Relaxed structures: LaAlGe2

In LaAlGe2, a fraction x of the Ge atoms was replaced by Pb. Every composition used one cell of 8 atoms with 4 of these sites, and the atoms and the lattice relaxed.

LaAlGe2 (P-3m1), relaxed in r2SCAN (our DFT code):
{"group": "P-3m1", "cell": {"a": 4.306, "c": 11.479}, "sites": [["Al", "2d", "1/3", "2/3", 0.4173], ["Ge", "2d", "1/3", "2/3", 0.0127], ["Ge", "2d", "1/3", "2/3", 0.6417], ["La", "2c", 0, 0, 0.1851]]}

LaAlGe2 (P-3m1), relaxed in HSE06 (our DFT code):
{"group": "P-3m1", "cell": {"a": 4.316, "c": 11.379}, "sites": [["Al", "2d", "1/3", "2/3", 0.4157], ["Ge", "2d", "1/3", "2/3", 0.0125], ["Ge", "2d", "1/3", "2/3", 0.6419], ["La", "2c", 0, 0, 0.1861]]}

LaAlGe2 (P-3m1), relaxed in HSEsol (our DFT code):
{"group": "P-3m1", "cell": {"a": 4.276, "c": 11.293}, "sites": [["Al", "2d", "1/3", "2/3", 0.4156], ["Ge", "2d", "1/3", "2/3", 0.0119], ["Ge", "2d", "1/3", "2/3", 0.6429], ["La", "2c", 0, 0, 0.1855]]}

La2Al2PbGe3 (P3m1), relaxed in r2SCAN (our DFT code):
{"group": "P3m1", "cell": {"a": 4.417, "c": 11.89}, "sites": [["Al", "1b", "1/3", "2/3", 0.4205], ["Al", "1c", "2/3", "1/3", 0.5838], ["Ge", "1b", "1/3", "2/3", 0.634], ["Ge", "1c", "2/3", "1/3", 0.3717], ["Ge", "1c", "2/3", "1/3", 0.9417], ["La", "1a", 0, 0, 0.2235], ["La", "1a", 0, 0, 0.7895], ["Pb", "1b", "1/3", "2/3", 0.0354]]}

La2Al2PbGe3 (P3m1), relaxed in LDA (CP2K):
{"group": "P3m1", "cell": {"a": 4.382, "c": 11.383}, "sites": [["Al", "1b", "1/3", "2/3", 0.4165], ["Al", "1c", "2/3", "1/3", 0.5877], ["Ge", "1b", "1/3", "2/3", 0.6373], ["Ge", "1c", "2/3", "1/3", 0.3675], ["Ge", "1c", "2/3", "1/3", 0.9499], ["La", "1a", 0, 0, 0.2135], ["La", "1a", 0, 0, 0.7957], ["Pb", "1b", "1/3", "2/3", 0.032]]}

LaAlPbGe (P3m1), relaxed in r2SCAN (our DFT code):
{"group": "P3m1", "cell": {"a": 4.6, "c": 11.726}, "sites": [["Al", "1b", "1/3", "2/3", 0.4026], ["Al", "1c", "2/3", "1/3", 0.5712], ["Ge", "1c", "2/3", "1/3", 0.357], ["Ge", "1c", "2/3", "1/3", 0.9626], ["La", "1a", 0, 0, 0.2104], ["La", "1a", 0, 0, 0.8165], ["Pb", "1b", "1/3", "2/3", 0.0353], ["Pb", "1b", "1/3", "2/3", 0.6443]]}

LaAlPbGe (P3m1), relaxed in HSE06 (our DFT code):
{"group": "P3m1", "cell": {"a": 4.613, "c": 11.561}, "sites": [["Al", "1b", "1/3", "2/3", 0.3997], ["Al", "1c", "2/3", "1/3", 0.5745], ["Ge", "1c", "2/3", "1/3", 0.3566], ["Ge", "1c", "2/3", "1/3", 0.9689], ["La", "1a", 0, 0, 0.2056], ["La", "1a", 0, 0, 0.8184], ["Pb", "1b", "1/3", "2/3", 0.0323], ["Pb", "1b", "1/3", "2/3", 0.644]]}

LaAlPbGe (P3m1), relaxed in HSEsol (our DFT code):
{"group": "P3m1", "cell": {"a": 4.572, "c": 11.431}, "sites": [["Al", "1b", "1/3", "2/3", 0.3993], ["Al", "1c", "2/3", "1/3", 0.5752], ["Ge", "1c", "2/3", "1/3", 0.3558], ["Ge", "1c", "2/3", "1/3", 0.9703], ["La", "1a", 0, 0, 0.2039], ["La", "1a", 0, 0, 0.8187], ["Pb", "1b", "1/3", "2/3", 0.0318], ["Pb", "1b", "1/3", "2/3", 0.645]]}

LaAlPbGe (P3m1), relaxed in LDA (CP2K):
{"group": "P3m1", "cell": {"a": 4.53, "c": 11.335}, "sites": [["Al", "1b", "1/3", "2/3", 0.3992], ["Al", "1c", "2/3", "1/3", 0.5767], ["Ge", "1c", "2/3", "1/3", 0.3565], ["Ge", "1c", "2/3", "1/3", 0.9675], ["La", "1a", 0, 0, 0.2053], ["La", "1a", 0, 0, 0.8178], ["Pb", "1b", "1/3", "2/3", 0.0327], ["Pb", "1b", "1/3", "2/3", 0.6444]]}

La2Al2Pb3Ge (P3m1), relaxed in r2SCAN (our DFT code) (doubtful: it relaxed to a cell whose proportions differ from the given one's by over 8%):
{"group": "P3m1", "cell": {"a": 4.746, "c": 11.744}, "sites": [["Al", "1a", 0, 0, 0.591], ["Al", "1c", "2/3", "1/3", 0.4107], ["Ge", "1a", 0, 0, 0.9698], ["La", "1b", "1/3", "2/3", 0.1856], ["La", "1b", "1/3", "2/3", 0.8195], ["Pb", "1a", 0, 0, 0.3502], ["Pb", "1c", "2/3", "1/3", 0.0225], ["Pb", "1c", "2/3", "1/3", 0.6508]]}

La2Al2Pb3Ge (P3m1), relaxed in LDA (CP2K) (doubtful: this method may have relaxed the cell to another structure than the given one):
{"group": "P3m1", "cell": {"a": 4.715, "c": 11.054}, "sites": [["Al", "1a", 0, 0, 0.6118], ["Al", "1c", "2/3", "1/3", 0.3901], ["Ge", "1a", 0, 0, 0.9761], ["La", "1b", "1/3", "2/3", 0.1863], ["La", "1b", "1/3", "2/3", 0.8165], ["Pb", "1a", 0, 0, 0.3617], ["Pb", "1c", "2/3", "1/3", 0.0175], ["Pb", "1c", "2/3", "1/3", 0.6399]]}

LaAlPb2 (P-3m1), relaxed in r2SCAN (our DFT code) (doubtful: this method may have relaxed the cell to another structure than the given one):
{"group": "P-3m1", "cell": {"a": 4.913, "c": 11.639}, "sites": [["Al", "2d", "1/3", "2/3", 0.4015], ["La", "2c", 0, 0, 0.2007], ["Pb", "2d", "1/3", "2/3", 0.0449], ["Pb", "2d", "1/3", "2/3", 0.6419]]}

LaAlPb2 (P-3m1), relaxed in HSE06 (our DFT code):
{"group": "P-3m1", "cell": {"a": 5.016, "c": 11.063}, "sites": [["Al", "2d", "1/3", "2/3", 0.3661], ["La", "2c", 0, 0, 0.1961], ["Pb", "2d", "1/3", "2/3", 0.0276], ["Pb", "2d", "1/3", "2/3", 0.6206]]}

LaAlPb2 (P-3m1), relaxed in LDA (CP2K) (doubtful: this method may have relaxed the cell to another structure than the given one):
{"group": "P-3m1", "cell": {"a": 4.857, "c": 11.005}, "sites": [["Al", "2d", "1/3", "2/3", 0.3828], ["La", "2c", 0, 0, 0.1957], ["Pb", "2d", "1/3", "2/3", 0.0344], ["Pb", "2d", "1/3", "2/3", 0.633]]}
